Relaxed surfaces of LuTc2 (P63/mmc)

Miller indices refer to the conventional cell with roughly a = 5.3 Å, c = 8.7 Å. A slab's termination, or an adsorbate's site, needn't be the most stable one. Unless it was free, the lattice is the bulk crystal's, which may come from another functional.

A (0001) slab (8 Lu and 16 Tc atoms), relaxed in RPBE:
24
Lattice="5.348 0 0 0 9.2631 0 0 0 24.0744" pbc="T T F"
Tc 0 9.226 8.01
Lu 2.674 7.619 8.172
Lu 0 3.172 8.25
Tc 0 7.531 9.742
Tc 1.432 0.844 9.757
Tc 3.916 0.844 9.757
Tc 2.674 3.153 9.86
Tc 1.342 5.371 9.869
Tc 4.006 5.371 9.869
Lu 0 3.091 11.502
Lu 2.674 7.71 11.459
Tc 0 0.022 11.871
Tc 2.674 4.61 12.203
Lu 2.674 1.54 12.573
Lu 0 6.185 12.615
Tc 0 1.479 14.215
Tc 1.332 8.524 14.205
Tc 4.016 8.524 14.205
Tc 1.242 3.788 14.317
Tc 4.106 3.788 14.317
Tc 2.674 6.364 14.332
Lu 2.674 1.46 15.824
Lu 0 6.276 15.902
Tc 2.674 4.669 16.064

A (0001) slab with N added as an adsorbate (8 Lu, 1 N and 16 Tc atoms), relaxed in RPBE with the first 15 atoms held:
25
Lattice="5.348 0 0 0 9.2631 0 0 0 24.0744" pbc="T T F"
Tc 0 9.226 6.76
Lu 2.674 7.619 6.922
Lu 0 3.172 7
Tc 1.432 0.844 8.507
Tc 3.916 0.844 8.507
Tc 0 7.531 8.492
Tc 2.674 3.153 8.61
Tc 1.342 5.371 8.619
Tc 4.006 5.371 8.619
Lu 2.674 7.71 10.209
Lu 0 3.091 10.252
Tc 0 0.022 10.621
Tc 2.674 4.61 10.953
Lu 2.674 1.54 11.323
Lu 0 6.185 11.365
Tc 0 1.496 12.95
Tc 1.262 3.826 13.003
Tc 4.088 3.825 13.004
Tc 1.316 8.541 12.976
Tc 4.032 8.541 12.977
Tc 2.674 6.439 13.051
Lu 2.674 1.514 14.74
Lu 0.001 6.218 14.669
Tc 2.675 4.518 14.963
N 2.674 3.211 16.131

A (0001) slab with N added as an adsorbate (8 Lu, 1 N and 16 Tc atoms), relaxed in RPBE with the first 15 atoms held:
25
Lattice="5.348 0 0 0 9.2631 0 0 0 24.0744" pbc="T T F"
Tc 0 9.226 6.76
Lu 2.674 7.619 6.922
Lu 0 3.172 7
Tc 1.432 0.844 8.507
Tc 3.916 0.844 8.507
Tc 0 7.531 8.492
Tc 2.674 3.153 8.61
Tc 1.342 5.371 8.619
Tc 4.006 5.371 8.619
Lu 2.674 7.71 10.209
Lu 0 3.091 10.252
Tc 0 0.022 10.621
Tc 2.674 4.61 10.953
Lu 2.674 1.54 11.323
Lu 0 6.185 11.365
Tc 3.977 8.477 12.777
Tc 0.211 1.499 13.016
Tc 2.642 6.306 13.039
Tc 1.401 8.543 12.98
Tc 1.231 3.819 13.093
Tc 4.165 3.891 13.098
N 5.052 9.055 14.365
Lu 3.199 1.349 14.591
Lu 5.293 6.674 14.684
Tc 2.743 4.703 14.843

A (0001) slab with O added as an adsorbate (8 Lu, 1 O and 16 Tc atoms), relaxed in RPBE with the first 15 atoms held:
25
Lattice="5.348 0 0 0 9.2631 0 0 0 24.0744" pbc="T T F"
Tc 0 9.226 6.76
Lu 2.674 7.619 6.922
Lu 0 3.172 7
Tc 1.432 0.844 8.507
Tc 3.916 0.844 8.507
Tc 0 7.531 8.492
Tc 2.674 3.153 8.61
Tc 1.342 5.371 8.619
Tc 4.006 5.371 8.619
Lu 2.674 7.71 10.209
Lu 0 3.091 10.252
Tc 0 0.022 10.621
Tc 2.674 4.61 10.953
Lu 2.674 1.54 11.323
Lu 0 6.185 11.365
Tc 0.004 1.48 12.952
Tc 1.265 3.811 13.021
Tc 4.089 3.812 13.022
Tc 2.674 6.399 13.039
Tc 1.319 8.501 12.983
Tc 4.038 8.504 12.982
Lu 0.004 6.195 14.64
Lu 2.676 1.465 14.739
Tc 2.682 4.462 14.923
O 2.674 3.044 16.15

A (0001) slab with O added as an adsorbate (8 Lu, 1 O and 16 Tc atoms), relaxed in RPBE with the first 15 atoms held:
25
Lattice="5.348 0 0 0 9.2631 0 0 0 24.0744" pbc="T T F"
Tc 0 9.226 6.76
Lu 2.674 7.619 6.922
Lu 0 3.172 7
Tc 1.432 0.844 8.507
Tc 3.916 0.844 8.507
Tc 0 7.531 8.492
Tc 2.674 3.153 8.61
Tc 1.342 5.371 8.619
Tc 4.006 5.371 8.619
Lu 2.674 7.71 10.209
Lu 0 3.091 10.252
Tc 0 0.022 10.621
Tc 2.674 4.61 10.953
Lu 2.674 1.54 11.323
Lu 0 6.185 11.365
Tc 1.263 8.632 12.721
Tc 3.893 8.463 12.917
Tc 5.234 1.501 12.966
Tc 1.259 3.822 13.07
Tc 4.145 3.751 13.085
Tc 2.784 6.336 13.05
Tc 2.653 4.698 14.793
Lu 2.314 1.107 14.852
Lu 0.564 7.279 15.062
O 1.477 8.858 15.959
